Relaxed structures: amorphous Ti48Co35Zr17

A learned potential made each cell by melting and quenching, and DFT then relaxed it at 0 K.

A cell of the glass, with its volume free (Co34Ti47Zr17), relaxed in r2SCAN:
98
Lattice="11.5117 0 0 0 11.5117 0 0 0 11.5117" pbc="T T T"
Co 3.477 4.132 0.024
Zr 9.039 4.736 0.111
Ti 7.645 7.32 0.176
Zr 0.755 5.276 0.445
Co 10.25 7.02 0.393
Ti 2.297 11.289 0.362
Zr 9.165 11.508 0.477
Ti 6.515 9.864 0.623
Ti 0.894 9.032 0.964
Zr 6.776 2.407 1.097
Co 2.36 7.099 1.16
Ti 3.899 9.038 1.222
Co 5.206 6.996 1.344
Ti 4.765 0.22 1.652
Co 7.398 0.062 2.106
Ti 0.16 0.472 2.083
Ti 4.024 2.687 2.156
Ti 3.571 5.381 2.211
Ti 6.747 5.452 2.2
Zr 9.252 8.9 2.15
Ti 0.869 3.255 2.426
Zr 9.44 2.657 2.489
Co 0.155 7.496 2.536
Co 2.317 1.263 2.551
Co 2.273 10.219 2.773
Zr 9.826 5.918 2.914
Ti 6.443 8.337 2.968
Co 1.29 5.567 3.29
Co 5.508 3.894 3.522
Ti 2.541 7.901 3.497
Ti 9.406 11.429 3.694
Ti 0.213 9.666 3.837
Zr 6.713 1.501 4.073
Co 0.14 1.649 4.236
Zr 4.439 10.321 4.241
Co 7.179 10.427 4.177
Co 4.12 1.397 4.412
Co 7.744 7.041 4.364
Ti 5.14 6.253 4.496
Ti 2.469 3.22 4.553
Zr 7.761 4.426 4.812
Ti 1.96 0.319 4.853
Ti 11.346 4.439 4.966
Ti 9.17 9.029 5.143
Ti 11.455 7.216 5.209
Ti 9.596 2.124 5.328
Ti 2.388 5.976 5.434
Zr 5.04 3.366 5.905
Co 3.96 7.856 5.916
Ti 1.947 9.093 6.089
Co 5.655 0.342 6.211
Zr 6.346 8.809 6.192
Ti 11.041 11.208 6.264
Co 6.316 6.186 6.519
Ti 8.066 11.409 6.457
Ti 0.521 2.509 6.707
Co 7.558 2.27 6.841
Zr 8.893 6.629 6.768
Co 2.42 4.153 6.886
Ti 3.167 1.791 7.179
Co 0.168 5.36 7.209
Co 1.646 0.059 7.256
Ti 4.085 10.695 7.339
Ti 9.682 3.973 7.514
Ti 10.967 8.499 7.618
Co 9.861 1.641 7.747
Ti 4.249 5.636 7.696
Co 8.588 9.194 7.811
Ti 6.806 4.285 7.877
Ti 1.795 6.981 8.127
Ti 5.805 1.423 8.302
Ti 4.208 8.334 8.462
Ti 6.58 10.197 8.846
Co 4.308 3.545 8.869
Ti 6.761 7.264 8.859
Zr 9.686 11.134 9.009
Ti 0.643 1.318 9.183
Ti 1.847 4.182 9.151
Zr 1.523 9.922 9.182
Co 8.212 5.171 9.345
Co 3.072 0.964 9.42
Ti 10.835 6.011 9.351
Co 9.014 7.409 9.422
Co 10.959 3.517 9.465
Zr 8.271 2.385 9.738
Ti 4.4 10.672 10.269
Co 0.951 7.369 10.402
Ti 10.471 8.876 10.519
Co 8.093 9.403 10.452
Ti 3.488 6.435 10.561
Co 5.478 8.167 10.645
Zr 5.958 4.891 10.744
Co 2.953 8.681 10.668
Co 6.782 0.367 10.753
Ti 4.721 1.995 10.768
Co 0.059 11.453 11.054
Ti 2.067 2.425 11.465
Ti 10.893 2.404 11.507

A cell of the glass, with its volume free (Co36Ti49Zr17), relaxed in r2SCAN:
102
Lattice="11.6559 0 0 0 11.6559 0 0 0 11.6559" pbc="T T T"
Ti 6.325 2.38 0.251
Co 7.525 8.587 0.611
Ti 7.947 4.897 0.72
Ti 5.173 9.049 0.726
Co 8.563 1.559 0.846
Ti 0.023 10.065 0.759
Co 1.178 2.777 0.942
Ti 11.093 4.68 0.87
Ti 4.808 4.944 1.003
Zr 1.042 7.31 0.986
Co 4.153 11.318 1.021
Co 6.576 11.299 0.989
Ti 10.95 1.183 1.081
Ti 8.968 10.634 1.145
Co 1.53 0.179 1.169
Zr 9.539 7.471 1.492
Co 3.586 6.969 1.602
Co 3.555 3.198 2.121
Co 5.182 1.544 2.184
Ti 2.649 9.515 2.251
Ti 9.487 3.187 2.449
Ti 1.933 4.894 2.518
Zr 6.542 6.983 2.531
Ti 3.056 0.719 2.877
Co 11.39 8.791 2.92
Ti 6.48 3.654 2.968
Co 7.478 9.586 3.005
Zr 7.503 0.884 3.195
Ti 0.817 2.39 3.213
Co 8.785 5.365 3.159
Ti 5.301 10.498 3.19
Ti 0.569 11.152 3.308
Co 10.152 1.064 3.434
Ti 11.15 6.339 3.497
Co 4.268 8.217 3.55
Ti 9.58 10.317 3.841
Ti 4.289 5.646 3.856
Ti 2.025 7.273 3.954
Co 11.047 4.126 4.05
Ti 3.992 2.964 4.503
Co 8.553 3.073 4.502
Co 4.881 0.721 4.745
Zr 8.778 7.774 4.83
Ti 6.817 5.352 5.064
Ti 0.082 8.791 5.187
Ti 5.846 7.951 5.27
Zr 3.169 9.806 5.251
Co 11.345 11.567 5.403
Ti 10.742 2.377 5.581
Zr 1.588 4.579 5.564
Zr 7.022 10.735 5.639
Co 8.96 0.695 5.716
Zr 1.97 1.013 5.656
Ti 9.424 5.022 5.716
Co 11.404 6.367 5.878
Zr 6.681 2.291 5.998
Ti 3.562 6.919 6.309
Ti 9.995 10.279 6.709
Co 3.733 2.486 6.949
Ti 4.853 4.575 6.962
Co 7.474 6.642 7.014
Co 1.307 10.49 6.968
Ti 4.529 0.144 7.054
Co 5.232 9.167 7.123
Co 8.904 2.861 7.16
Co 1.054 2.517 7.423
Ti 1.11 7.378 7.546
Ti 7.473 8.854 7.817
Zr 9.91 7.231 7.885
Ti 11.072 1.036 7.988
Zr 10.804 4.161 8.125
Ti 8.281 0.613 8.164
Ti 7.649 4.629 8.228
Zr 3.318 9.263 8.436
Co 6.303 11.049 8.422
Zr 2.341 4.07 8.627
Co 3.089 6.466 8.585
Ti 5.51 6.863 8.55
Ti 2.255 0.718 8.742
Zr 5.712 2.241 8.904
Co 9.434 9.823 8.885
Ti 0.344 9.998 8.968
Co 5.582 8.903 9.838
Co 1.339 7.954 9.923
Ti 4.649 4.536 10.029
Ti 11.635 6.087 10.152
Ti 7.893 7.053 10.2
Ti 8.832 2.828 10.281
Ti 10.044 0.069 10.432
Ti 0.25 2.618 10.395
Ti 7.577 10.01 10.428
Ti 5.058 11.43 10.403
Co 0.748 0.302 10.478
Co 7.446 0.667 10.537
Co 6.847 4.602 10.47
Co 9.506 5.234 10.508
Ti 10.262 8.578 10.63
Ti 3.619 7.131 10.839
Zr 2.561 10.05 11.111
Zr 3.276 1.964 11.443
Co 5.931 6.731 11.412
Ti 2.13 4.823 11.463

A cell of the glass, with its volume free (Co34Ti47Zr17), relaxed in r2SCAN:
98
Lattice="11.4975 0 0 0 11.4975 0 0 0 11.4975" pbc="T T T"
Co 10.387 6.897 0.14
Co 3.531 3.468 0.675
Ti 1.331 7.603 0.746
Ti 5.448 10.3 0.651
Ti 10.031 4.046 0.823
Ti 8.097 8.875 0.766
Zr 9.533 0.126 0.869
Zr 1.359 10.927 0.976
Ti 4.111 6.932 1.194
Co 3.347 9.28 1.369
Ti 7.114 1.895 1.508
Co 6.644 6.482 1.557
Co 7.906 4.271 1.746
Zr 3.963 1.135 1.907
Zr 0.974 2.623 1.994
Co 0.105 5.904 2.024
Ti 2.486 5.1 2.147
Ti 9.166 6.562 2.248
Ti 10.75 8.925 2.161
Co 6.698 11.075 2.35
Co 9.551 2.131 2.372
Ti 5.287 3.87 2.508
Ti 5.904 8.45 2.67
Co 8.659 9.791 2.956
Ti 2.455 7.61 3.332
Co 1.139 9.663 3.337
Ti 11.165 0.2 3.351
Co 2.004 0.664 3.432
Co 4.451 5.842 3.451
Ti 3.668 10.114 3.625
Co 5.876 1.555 3.696
Co 3.292 3.275 3.79
Zr 10.134 4.14 3.824
Ti 8.402 0.443 3.855
Co 1.016 4.744 3.934
Ti 6.964 5.724 3.874
Ti 7.513 3.057 3.99
Ti 11.374 6.843 4.435
Ti 7.922 8.149 4.471
Ti 6.195 10.55 4.801
Co 9.115 6.14 4.999
Zr 1.215 2.497 5.203
Zr 10.259 9.515 5.208
Zr 4.032 1.133 5.289
Zr 4.851 7.459 5.315
Ti 5.271 4.185 5.373
Ti 2.471 5.572 5.4
Co 1.899 8.355 5.511
Ti 1.451 10.8 5.547
Zr 10.005 1.763 6.005
Ti 6.816 1.691 6.337
Ti 8.207 4.319 6.421
Co 6.869 6.151 6.405
Ti 11.046 4.595 6.635
Ti 3.92 10.091 6.79
Co 0.375 6.776 6.883
Ti 8.516 11.182 7.015
Co 2.236 0.895 7.114
Ti 3.268 3.493 7.146
Ti 9.317 7.13 7.118
Zr 6.874 8.797 7.209
Co 5.972 11.157 7.209
Co 11.286 11.397 7.332
Co 4.417 5.621 7.356
Ti 2.858 7.567 7.62
Ti 0.379 8.908 7.584
Co 8.723 2.503 8.045
Co 9.677 9.55 8.136
Ti 0.773 2.36 8.236
Ti 4.117 1.189 8.334
Ti 1.582 5.18 8.296
Zr 6.076 3.587 8.441
Co 4.803 8.238 8.646
Ti 6.613 6.406 8.73
Co 8.549 5.048 8.766
Co 6.959 1.009 8.943
Zr 1.566 11.011 9.166
Ti 10.011 0.663 9.271
Ti 10.736 6.438 9.29
Ti 10.363 3.684 9.445
Co 3.582 3.452 9.493
Ti 5.13 10.516 9.472
Co 8.572 7.753 9.637
Co 1.219 7.602 9.652
Ti 7.831 10.091 9.671
Zr 3.738 5.949 9.976
Ti 8.157 2.572 10.549
Ti 3.122 8.778 10.457
Zr 10.692 9.211 10.549
Ti 2.224 2.023 10.711
Ti 5.263 1.754 10.755
Co 3.469 11.266 10.929
Ti 5.979 7.82 10.954
Co 11.163 1.997 11.08
Zr 1.097 4.851 11.085
Ti 8.367 5.922 11.085
Co 7.237 0.275 11.271
Zr 5.923 4.611 11.393

A cell of the glass, with its volume free (Co36Ti49Zr17), relaxed in r2SCAN:
102
Lattice="11.6313 0 0 0 11.6313 0 0 0 11.6313" pbc="T T T"
Ti 0.049 8.582 0.102
Ti 10.988 2.764 0.224
Zr 9.388 10.396 0.271
Zr 6.859 8.581 0.519
Ti 8.234 1.753 0.588
Co 11.193 5.989 0.557
Zr 8.806 4.844 0.674
Ti 2.297 6.81 0.734
Zr 4.244 10.875 0.804
Co 5.828 1.408 1.024
Ti 0.157 0.248 1.18
Co 1.452 2.612 1.445
Ti 5.949 3.701 1.356
Co 3.935 8.464 1.445
Co 3.235 4.643 1.466
Ti 5.096 6.325 1.618
Ti 9.676 7.559 1.838
Ti 1.789 9.506 1.863
Co 9.673 0.574 2.163
Ti 3.725 2.104 2.24
Co 7.517 6.693 2.174
Ti 7.139 11.3 2.158
Ti 0.943 4.929 2.273
Co 2.286 0.285 2.419
Co 0.463 7.415 2.523
Co 8.671 3.001 2.792
Co 8.208 9.338 2.955
Ti 11.037 2.463 3.054
Co 4.92 0.122 3.155
Zr 10.793 9.81 3.19
Ti 9.956 5.101 3.362
Zr 5.68 8.542 3.399
Ti 4.093 4.481 3.534
Ti 2.773 7.161 3.571
Ti 7.117 4.951 3.671
Zr 6.393 2.158 3.868
Ti 3.33 10.172 4.033
Co 1.888 2.656 4.068
Ti 0.892 0.317 4.299
Zr 9.254 0.384 4.608
Ti 8.272 7.324 4.584
Co 1.415 8.982 4.645
Zr 11.335 7.316 4.933
Ti 3.57 1.172 5.008
Ti 0.706 4.455 5.114
Zr 6.183 10.932 5.236
Ti 8.875 3.161 5.307
Co 8.907 9.341 5.271
Co 11.138 2.341 5.422
Ti 5.039 6.366 5.394
Co 3.862 8.399 5.637
Co 5.945 4.088 5.691
Co 9.614 5.425 5.669
Co 2.334 6.418 5.917
Co 2.024 10.906 6.137
Zr 3.469 3.917 6.156
Ti 11.224 10.272 6.257
Co 7.641 0.982 6.639
Ti 7.513 5.476 6.709
Ti 1.326 1.995 6.755
Zr 6.474 8.473 6.882
Ti 5.564 2.101 7.089
Co 11.474 6.141 7.143
Ti 3.847 10.15 7.285
Ti 8.638 10.498 7.31
Co 3.604 0.939 7.465
Ti 10.653 3.868 7.542
Zr 9.519 7.75 7.547
Ti 10.37 1.098 7.604
Zr 1.361 8.432 7.571
Ti 7.991 2.793 8.005
Ti 6.172 11.225 8.125
Zr 1.677 4.997 8.199
Zr 4.013 7.123 8.208
Ti 5.515 4.626 8.334
Ti 1.361 11.572 8.54
Ti 3.053 2.71 8.945
Ti 8.916 5.239 9.194
Ti 10.697 10.016 9.237
Co 0.398 2.551 9.291
Ti 6.772 7.004 9.342
Co 7.939 9.483 9.503
Ti 8.378 0.429 9.634
Co 3.445 11.104 9.624
Ti 0 6.769 9.683
Co 9.436 2.755 9.842
Ti 5.387 9.472 9.858
Co 2.334 6.661 10.026
Zr 5.166 1.241 10.135
Co 10.945 4.618 10.226
Co 10.829 0.696 10.339
Ti 6.874 3.548 10.442
Ti 2.612 9.023 10.457
Ti 9.214 7.757 10.59
Ti 4.25 5.124 10.734
Co 0.918 10.684 10.842
Co 4.64 7.544 10.92
Ti 2.078 1.25 11.127
Ti 1.536 4.261 11.099
Co 6.837 11.119 11.184
Co 6.66 5.796 11.298
Co 3.77 2.873 11.541

A cell of the glass, with its volume free (Co34Ti47Zr17), relaxed in r2SCAN:
98
Lattice="11.5154 0 0 0 11.5154 0 0 0 11.5154" pbc="T T T"
Zr 3.024 10.54 0.038
Co 7.791 2.662 0.197
Co 2.524 2.144 0.25
Ti 8.721 7.043 0.454
Co 2.698 7.595 0.491
Ti 10.057 9.672 0.524
Ti 5.01 8.595 0.673
Co 0.044 2.678 0.793
Ti 9.721 4.32 0.806
Zr 1.806 4.7 0.917
Ti 6.797 4.838 0.886
Co 0.849 9.24 0.881
Ti 7.598 0.146 1.122
Ti 0.523 0.241 1.423
Co 6.425 7.113 1.471
Ti 3.612 1.112 1.986
Co 10.576 7.512 1.966
Co 5.455 10.564 2.141
Ti 4.044 6.606 2.349
Ti 9.55 2.125 2.448
Ti 4.318 3.882 2.411
Ti 1.402 7.393 2.404
Co 9.725 11.227 2.401
Ti 6.319 2.1 2.468
Co 7.985 3.984 2.807
Zr 8.238 8.754 2.827
Ti 3.022 9.563 2.831
Ti 1.217 2.608 2.937
Co 8.719 6.202 2.936
Zr 11.073 5.22 3.213
Ti 11.255 9.548 3.157
Co 2.413 5.154 3.532
Ti 6.449 6.014 3.605
Ti 5.526 8.736 3.891
Zr 7.702 0.049 4.009
Ti 1.957 0.221 4.12
Ti 4.732 11.422 4.25
Co 3.443 7.674 4.434
Ti 10.687 0.768 4.565
Ti 3.76 2.447 4.57
Co 10.735 3.206 4.574
Co 8.548 2.328 4.773
Ti 6.39 3.519 4.845
Co 9.84 10.164 4.999
Ti 8.905 4.888 5.196
Ti 1.331 6.807 5.243
Co 7.593 7.146 5.209
Ti 10.075 7.63 5.227
Ti 1.435 4.003 5.375
Ti 1.259 9.454 5.43
Zr 4.093 5.377 5.493
Co 6.237 1.401 5.624
Co 1.104 1.807 5.641
Co 3.607 9.791 5.565
Ti 7.718 9.403 5.867
Co 11.123 5.413 6.165
Ti 3.049 0.91 6.682
Co 7.861 3.304 6.827
Zr 5.34 7.963 6.885
Zr 8.501 0.661 7.042
Ti 10.566 2.97 6.972
Co 2.765 7.579 6.96
Zr 5.532 11.037 7.14
Co 3.006 3.353 7.153
Ti 6.893 5.391 7.202
Co 9.809 9.451 7.267
Zr 0.137 11.464 7.347
Co 8.305 7.575 7.428
Zr 5.417 2.683 7.807
Ti 1.509 5.295 7.889
Zr 0.233 7.969 7.937
Ti 2.775 9.889 7.888
Co 1.151 2.345 8.189
Zr 9.612 5.742 8.286
Zr 4.417 5.61 8.477
Co 7.445 9.62 8.494
Co 10.253 1.486 8.924
Ti 8.291 3.065 9.218
Ti 3.723 0.727 9.333
Ti 9.484 10.606 9.379
Ti 5.266 9.632 9.599
Ti 2.854 3.382 9.694
Ti 2.857 7.88 9.668
Co 9.389 8.322 9.688
Ti 6.919 0.606 9.839
Zr 6.795 7.005 9.797
Zr 11.349 3.819 9.915
Co 6.141 4.283 10.021
Ti 0.624 9.826 10.094
Ti 0.944 1.085 10.202
Co 2.082 5.728 10.185
Co 8.581 5.067 10.524
Zr 11.472 7.036 11.001
Ti 7.467 9.438 11.235
Ti 9.765 1.306 11.273
Ti 5.097 2.471 11.332
Ti 4.327 5.636 11.289
Co 5.421 11.479 11.409

A cell of the glass, with its volume free (Co36Ti49Zr17), relaxed in r2SCAN:
102
Lattice="11.6292 0 0 0 11.6292 0 0 0 11.6292" pbc="T T T"
Ti 4.29 8.036 0.202
Zr 8.066 11.416 0.17
Co 2.078 7.163 0.352
Co 2.732 11.263 0.515
Co 10.625 2.376 0.611
Ti 5.787 3.879 0.707
Ti 10.233 4.79 0.741
Co 4.213 5.671 0.759
Ti 5.115 10.693 0.842
Ti 8.486 6.94 0.865
Ti 0.934 1.289 1.043
Co 6.899 8.791 1.019
Zr 1.625 4.46 1.28
Ti 8.319 2.675 1.405
Co 0.122 10.346 1.39
Co 6.22 1.28 1.541
Zr 3.746 1.891 1.701
Zr 0.082 7.643 1.776
Co 7.687 4.97 2.177
Ti 5.881 6.561 2.204
Ti 9.199 9.211 2.218
Ti 10.162 0.213 2.286
Zr 2.541 9.555 2.344
Ti 3.074 6.742 2.706
Co 5.07 9.115 2.691
Co 3.901 4.286 2.751
Ti 7.093 10.848 2.815
Ti 11.205 2.791 3.002
Ti 6.137 3.244 3.342
Co 8.264 1.291 3.351
Ti 9.641 6.5 3.44
Co 7.273 8.253 3.554
Zr 1.342 0.417 3.71
Zr 4.573 11.555 3.824
Ti 0.771 5.496 3.852
Ti 2.118 3.177 4.018
Co 1.669 7.906 4.239
Zr 8.937 3.68 4.256
Zr 11.257 9.497 4.322
Co 8.78 10.421 4.401
Ti 7.137 6.047 4.53
Ti 4.074 5.052 4.892
Zr 4.784 7.863 5.004
Co 6.233 9.996 5.057
Ti 10.039 0.726 5.221
Ti 4.441 2.375 5.249
Co 11.134 7.042 5.171
Ti 7.056 1.215 5.284
Co 0.142 2.447 5.4
Ti 2.675 9.891 5.407
Ti 8.603 8.208 5.61
Co 9.093 5.688 5.932
Co 0.589 11.342 6.017
Ti 1.939 6.713 6.238
Co 2.164 4.145 6.305
Zr 6.571 4.065 6.287
Ti 11.392 4.721 6.273
Zr 2.273 1.432 6.705
Co 0.878 8.852 6.67
Ti 7.768 10.602 6.755
Ti 4.943 11.307 6.858
Ti 9.312 3.008 7.135
Ti 10.4 10.109 7.159
Co 4.49 3.292 7.337
Co 3.56 8.652 7.324
Co 8.904 0.808 7.504
Ti 4.228 5.966 7.638
Ti 5.912 8.742 7.668
Zr 10.787 7.248 7.807
Ti 11.291 0.928 8.028
Co 0.212 3.144 8.047
Zr 7.587 6.339 7.984
Ti 6.69 1.982 8.144
Ti 1.732 10.506 8.14
Co 8.674 8.762 8.282
Co 1.166 5.546 8.447
Co 4.22 1.133 8.564
Ti 2.65 3.641 8.658
Ti 2.167 7.799 8.936
Co 7.777 4.067 9.114
Ti 10.06 4.815 9.166
Co 11.577 9.406 9.186
Ti 6.861 11.315 9.213
Co 4.934 7.404 9.364
Ti 5.361 4.097 9.501
Co 9.258 10.838 9.511
Zr 4.23 10.168 9.669
Zr 9.351 1.997 9.974
Zr 2.188 1.089 10.064
Co 9.064 6.733 10.144
Ti 7.076 8.797 10.317
Ti 3.112 5.649 10.412
Ti 0.489 3.471 10.452
Ti 0.217 6.451 10.524
Ti 5.065 1.381 10.748
Co 7.069 2.306 10.824
Ti 6.366 6.223 10.842
Ti 9.959 8.796 10.824
Ti 11.134 11.365 10.752
Ti 1.463 9.377 11.142
Co 3.126 3.257 11.171
Co 8.106 4.515 11.342
